Relaxed structures: Fm-3m Au(111) on Fm-3m HgF2(111)

13 cells of Au(111) on 7 of HgF2(111), with [4-1-3] along [2-31]; the film is strained by −1.1% and −1.1% in the plane and +1.6% along its normal. The learned potential PET-MAD placed the film on the substrate, for up to three pairs of terminations. DFT then relaxed up to 6 Å on each side of the interface, with the rest of the substrate held and the rest of the film rigid, and the same atoms of each slab alone.

The interface (Au65F98Hg49), relaxed in r2SCAN+rVV10:
212
Lattice="-1.9587 10.1776 0 -7.8347 -6.7851 0 0 0 46.08" pbc="T T F"
F -7.837 -4.516 6.638
F -5.878 -1.123 6.638
F -1.961 -1.123 6.638
F -7.837 2.269 6.638
F -3.92 2.269 6.638
F -5.878 5.662 6.638
F -1.961 5.662 6.638
Hg -5.878 -3.386 7.396
Hg -7.837 0.006 7.396
Hg -3.92 0.006 7.396
Hg -0.002 0.006 7.396
Hg -5.878 3.399 7.396
Hg -1.961 3.399 7.396
Hg -3.92 6.791 7.396
F -7.837 -2.257 8.197
F -3.92 -2.257 8.197
F -5.879 1.136 8.197
F -1.961 1.136 8.197
F -7.837 4.528 8.197
F -3.92 4.528 8.197
F -1.961 7.921 8.197
F -5.88 -3.392 9.836
F -7.838 0 9.836
F -3.921 0 9.836
F -0.004 0 9.836
F -5.88 3.393 9.836
F -1.962 3.393 9.836
F -3.921 6.785 9.836
Hg -7.835 -2.263 10.605
Hg -3.918 -2.263 10.605
Hg -5.876 1.13 10.605
Hg -1.959 1.13 10.605
Hg -7.835 4.522 10.605
Hg -3.918 4.522 10.605
Hg -1.959 7.915 10.605
F -7.835 -4.523 11.409
F -5.876 -1.131 11.409
F -1.959 -1.131 11.409
F -7.835 2.262 11.409
F -3.917 2.262 11.409
F -5.876 5.654 11.409
F -1.959 5.654 11.409
F -7.835 -2.262 13.008
F -3.917 -2.262 13.008
F -5.876 1.131 13.008
F -1.959 1.131 13.008
F -7.835 4.523 13.008
F -3.917 4.523 13.008
F -1.959 7.916 13.008
Hg -7.835 -4.523 13.808
Hg -5.876 -1.131 13.808
Hg -1.959 -1.131 13.808
Hg -7.835 2.262 13.808
Hg -3.917 2.262 13.808
Hg -5.876 5.654 13.808
Hg -1.959 5.654 13.808
F -5.876 -3.393 14.608
F -7.835 0 14.608
F -3.917 0 14.608
F 0 0 14.608
F -5.876 3.392 14.608
F -1.959 3.392 14.608
F -3.917 6.785 14.608
F -7.835 -4.523 16.207
F -5.876 -1.131 16.207
F -1.959 -1.131 16.207
F -7.835 2.262 16.207
F -3.917 2.262 16.207
F -5.876 5.654 16.207
F -1.959 5.654 16.207
Hg -5.876 -3.393 17.006
Hg -7.835 0 17.006
Hg -3.917 0 17.006
Hg 0 0 17.006
Hg -5.876 3.392 17.006
Hg -1.959 3.392 17.006
Hg -3.917 6.785 17.006
F -7.835 -2.262 17.806
F -3.917 -2.262 17.806
F -5.876 1.131 17.806
F -1.959 1.131 17.806
F -7.835 4.523 17.806
F -3.917 4.523 17.806
F -1.959 7.916 17.806
F -5.876 -3.393 19.405
F -7.835 0 19.405
F -3.917 0 19.405
F 0 0 19.405
F -5.876 3.392 19.405
F -1.959 3.392 19.405
F -3.917 6.785 19.405
Hg -7.835 -2.262 20.205
Hg -3.917 -2.262 20.205
Hg -5.876 1.131 20.205
Hg -1.959 1.131 20.205
Hg -7.835 4.523 20.205
Hg -3.917 4.523 20.205
Hg -1.959 7.916 20.205
F -7.835 -4.523 21.005
F -5.876 -1.131 21.005
F -1.959 -1.131 21.005
F -7.835 2.262 21.005
F -3.917 2.262 21.005
F -5.876 5.654 21.005
F -1.959 5.654 21.005
F -7.82 -2.272 22.623
F -3.94 -2.235 22.615
F -5.865 1.124 22.62
F -1.97 1.133 22.614
F -7.82 4.527 22.61
F -3.936 4.502 22.615
F -1.932 7.919 22.608
Hg -7.812 -4.513 23.407
Hg -5.86 -1.142 23.424
Hg -1.966 -1.095 23.362
Hg -7.822 2.249 23.394
Hg -3.93 2.257 23.399
Hg -5.905 5.639 23.383
Hg -1.932 5.644 23.351
F -3.937 6.792 24.074
F -7.825 -6.757 24.182
F -7.764 -0.015 24.231
F -5.896 3.356 24.25
F -1.945 3.383 24.196
F -5.866 -3.401 24.272
F -3.947 0.031 24.285
F -1.942 -1.132 25.727
F -1.966 5.685 25.704
F -7.816 -4.515 25.84
F -7.906 2.242 25.812
F -3.887 2.302 25.849
F -5.882 5.617 25.796
F -5.862 -1.197 25.913
Hg -3.904 6.785 26.396
Hg -7.835 0.006 26.585
Hg -3.923 -0.014 26.634
Hg -9.787 3.388 26.558
Hg -5.862 3.404 26.605
Hg -1.974 3.369 26.559
Hg -5.886 -3.386 26.699
F -3.772 -2.328 27.349
F -7.995 -2.218 27.341
F -1.922 1.051 27.342
F -5.895 1.171 27.276
F -7.821 4.51 27.358
F -3.874 4.627 27.369
F -2.03 7.877 27.378
Au -6.032 -2.248 29.54
Au -7.702 -4.578 29.623
Au -1.496 -0.139 29.647
Au -4.37 0.121 29.56
Au -7.252 0.337 29.575
Au -2.744 2.474 29.594
Au -5.616 2.743 29.583
Au -8.46 2.97 29.618
Au -6.81 5.362 29.642
Au -3.162 -2.474 29.691
Au -1.092 4.785 29.668
Au -3.966 5.077 29.703
Au -2.271 7.394 29.703
Au -7.794 -6.223 32.042
Au -6.147 -3.864 32.042
Au -4.507 -1.513 32.032
Au -7.337 -1.266 32.025
Au -2.844 0.817 32.03
Au -5.692 1.078 32.008
Au -8.532 1.345 32.038
Au -1.178 3.157 32.046
Au -4.041 3.406 32.04
Au -6.891 3.688 32.032
Au -2.371 5.775 32.048
Au -3.587 8.399 32.047
Au -5.247 6.042 32.05
Au -4.523 -3.14 34.422
Au -7.386 -2.879 34.422
Au -2.866 -0.791 34.422
Au -5.729 -0.53 34.422
Au -8.592 -0.269 34.422
Au -1.209 1.557 34.422
Au -4.072 1.818 34.422
Au -6.934 2.079 34.422
Au -2.414 4.167 34.422
Au -5.277 4.428 34.422
Au -8.14 4.689 34.422
Au -3.619 6.777 34.422
Au -1.962 9.125 34.422
Au -7.533 -4.534 36.835
Au -3.013 -2.446 36.835
Au -5.876 -2.185 36.835
Au -8.739 -1.924 36.835
Au -1.356 -0.097 36.835
Au -4.219 0.164 36.835
Au -7.082 0.425 36.835
Au -2.561 2.512 36.835
Au -5.424 2.773 36.835
Au -8.287 3.034 36.835
Au -3.767 5.122 36.835
Au -6.63 5.383 36.835
Au -2.109 7.471 36.835
Au -7.685 -6.184 39.309
Au -6.028 -3.836 39.309
Au -4.37 -1.487 39.309
Au -7.233 -1.226 39.309
Au -2.713 0.862 39.309
Au -5.576 1.122 39.309
Au -8.438 1.383 39.309
Au -1.056 3.21 39.309
Au -3.918 3.471 39.309
Au -6.781 3.732 39.309
Au -2.261 5.82 39.309
Au -5.124 6.081 39.309
Au -3.466 8.43 39.309

The strained slab of Fm-3m Au(111) alone (Au65), relaxed in r2SCAN+rVV10:
65
Lattice="-1.9587 10.1776 0 -7.8347 -6.7851 0 0 0 23.04" pbc="T T F"
Au -7.691 -4.584 6.684
Au -3.171 -2.496 6.684
Au -6.033 -2.235 6.684
Au -1.513 -0.147 6.684
Au -4.376 0.113 6.684
Au -7.239 0.375 6.684
Au -2.719 2.462 6.684
Au -5.582 2.723 6.684
Au -8.444 2.984 6.684
Au -1.061 4.811 6.684
Au -3.924 5.072 6.684
Au -6.787 5.333 6.684
Au -2.267 7.42 6.684
Au -7.837 -6.242 9.134
Au -6.18 -3.893 9.134
Au -4.522 -1.545 9.134
Au -7.385 -1.284 9.134
Au -2.865 0.804 9.133
Au -5.727 1.065 9.134
Au -8.59 1.326 9.134
Au -1.208 3.153 9.134
Au -4.071 3.414 9.134
Au -6.933 3.675 9.134
Au -2.413 5.762 9.134
Au -5.276 6.023 9.134
Au -3.618 8.372 9.134
Au -4.657 -3.188 11.522
Au -7.52 -2.927 11.522
Au -3 -0.839 11.522
Au -5.862 -0.578 11.522
Au -8.725 -0.317 11.522
Au -1.342 1.51 11.522
Au -4.205 1.77 11.522
Au -7.068 2.031 11.522
Au -2.548 4.119 11.522
Au -5.41 4.38 11.522
Au -8.273 4.641 11.522
Au -3.753 6.729 11.522
Au -2.096 9.077 11.522
Au -7.667 -4.582 13.936
Au -3.147 -2.494 13.936
Au -6.01 -2.233 13.936
Au -1.49 -0.145 13.936
Au -4.352 0.116 13.936
Au -7.215 0.377 13.936
Au -2.695 2.464 13.936
Au -5.558 2.725 13.936
Au -8.42 2.986 13.936
Au -1.038 4.813 13.936
Au -3.9 5.074 13.936
Au -6.763 5.335 13.936
Au -2.243 7.423 13.936
Au -7.819 -6.232 16.41
Au -6.161 -3.884 16.41
Au -4.504 -1.535 16.41
Au -7.367 -1.274 16.41
Au -2.846 0.814 16.41
Au -5.709 1.075 16.41
Au -8.572 1.336 16.41
Au -1.189 3.162 16.41
Au -4.052 3.423 16.41
Au -6.915 3.684 16.41
Au -2.394 5.772 16.41
Au -5.257 6.033 16.41
Au -3.6 8.382 16.41
